Relaxed crystal structures

Ag2IBr (P3m1), relaxed in r2SCAN+rVV10:
{"group": "P3m1", "cell": {"a": 4.518, "c": 7.27}, "sites": [["Ag", "1a", 0, 0, 0], ["Ag", "1b", "1/3", "2/3", 0.4739], ["I", "1a", 0, 0, 0.612], ["Br", "1b", "1/3", "2/3", 0.1036]]}

NaAg2SI (P4/mbm), relaxed in r2SCAN+rVV10:
{"group": "P4/mbm", "cell": {"a": 6.599, "c": 5.549}, "sites": [["Na", "2a", 0, 0, 0], ["Ag", "4h", 0.165, 0.665, 0.5], ["S", "2b", 0, 0, 0.5], ["I", "2d", 0, 0.5, 0]]}

NaAg2SI (Amm2), relaxed in r2SCAN+rVV10:
{"group": "Amm2", "cell": {"a": 5.661, "b": 8.87, "c": 9.52}, "sites": [["Na", "4d", 0, 0.2369, 0], ["Ag", "2b", 0.5, 0, 0.1633], ["Ag", "2b", 0.5, 0, 0.4759], ["Ag", "4e", 0.5, 0.176, 0.7402], ["S", "4e", 0.5, 0.2287, 0.9933], ["I", "2a", 0, 0, 0.2628], ["I", "2a", 0, 0, 0.7434]]}

NaAg2SI (Fmm2), relaxed in r2SCAN+rVV10:
{"group": "Fmm2", "cell": {"a": 11.338, "b": 8.873, "c": 9.517}, "sites": [["Na", "8b", 0.25, 0.25, 0], ["Ag", "4a", 0, 0, 0.1635], ["Ag", "4a", 0, 0, 0.4747], ["Ag", "8c", 0, 0.1766, 0.7389], ["S", "8c", 0, 0.2295, 0.9919], ["I", "8d", 0.25, 0, 0.2529]]}

LiAg2SI (Fmm2), relaxed in r2SCAN+rVV10:
{"group": "Fmm2", "cell": {"a": 9.802, "b": 9.335, "c": 9.937}, "sites": [["Li", "8b", 0.25, 0.25, 0.025], ["Ag", "4a", 0, 0, 0.1839], ["Ag", "4a", 0, 0, 0.5813], ["Ag", "8c", 0, 0.2087, 0.8077], ["S", "8c", 0, 0.2397, 1.0593], ["I", "8d", 0.2517, 0, 0.3393]]}

NaAg4S2I (Cm), relaxed in r2SCAN+rVV10:
{"group": "Cm", "cell": {"a": 6.415, "b": 16.63, "c": 6.635, "beta": 94.83}, "sites": [["Na", "2a", 0.237, 0, 0.237], ["Na", "2a", 0.7532, 0, 0.7875], ["I", "2a", 0.2546, 0, 0.7491], ["I", "2a", 0.737, 0, 0.2703], ["Ag", "4b", 0.1878, 0.1766, 0.8399], ["Ag", "4b", 0.4767, 0.1697, 0.5291], ["Ag", "4b", 0.9325, 0.1573, 0.4617], ["Ag", "4b", 0.5955, 0.1865, 0.1211], ["S", "4b", 0.221, 0.1671, 0.2391], ["S", "4b", 0.7649, 0.1696, 0.7881]]}

KAg2SI (Fmm2), relaxed in r2SCAN+rVV10:
{"group": "Fmm2", "cell": {"a": 12.325, "b": 9.179, "c": 9.591}, "sites": [["K", "8b", 0.25, 0.25, 0], ["Ag", "4a", 0, 0, 0.1573], ["Ag", "4a", 0, 0, 0.492], ["Ag", "8c", 0, 0.1989, 0.7469], ["S", "8c", 0, 0.2362, 0.9982], ["I", "8d", 0.2368, 0, 0.25]]}

NaAg2SeI (Fmm2), relaxed in r2SCAN+rVV10:
{"group": "Fmm2", "cell": {"a": 11.603, "b": 8.908, "c": 9.833}, "sites": [["Na", "8b", 0.25, 0.25, 0], ["Ag", "4a", 0, 0, 0.1877], ["Ag", "4a", 0, 0, 0.4792], ["Ag", "8c", 0, 0.1678, 0.7353], ["Se", "8c", 0, 0.219, 0.9918], ["I", "8d", 0.2489, 0, 0.2525]]}
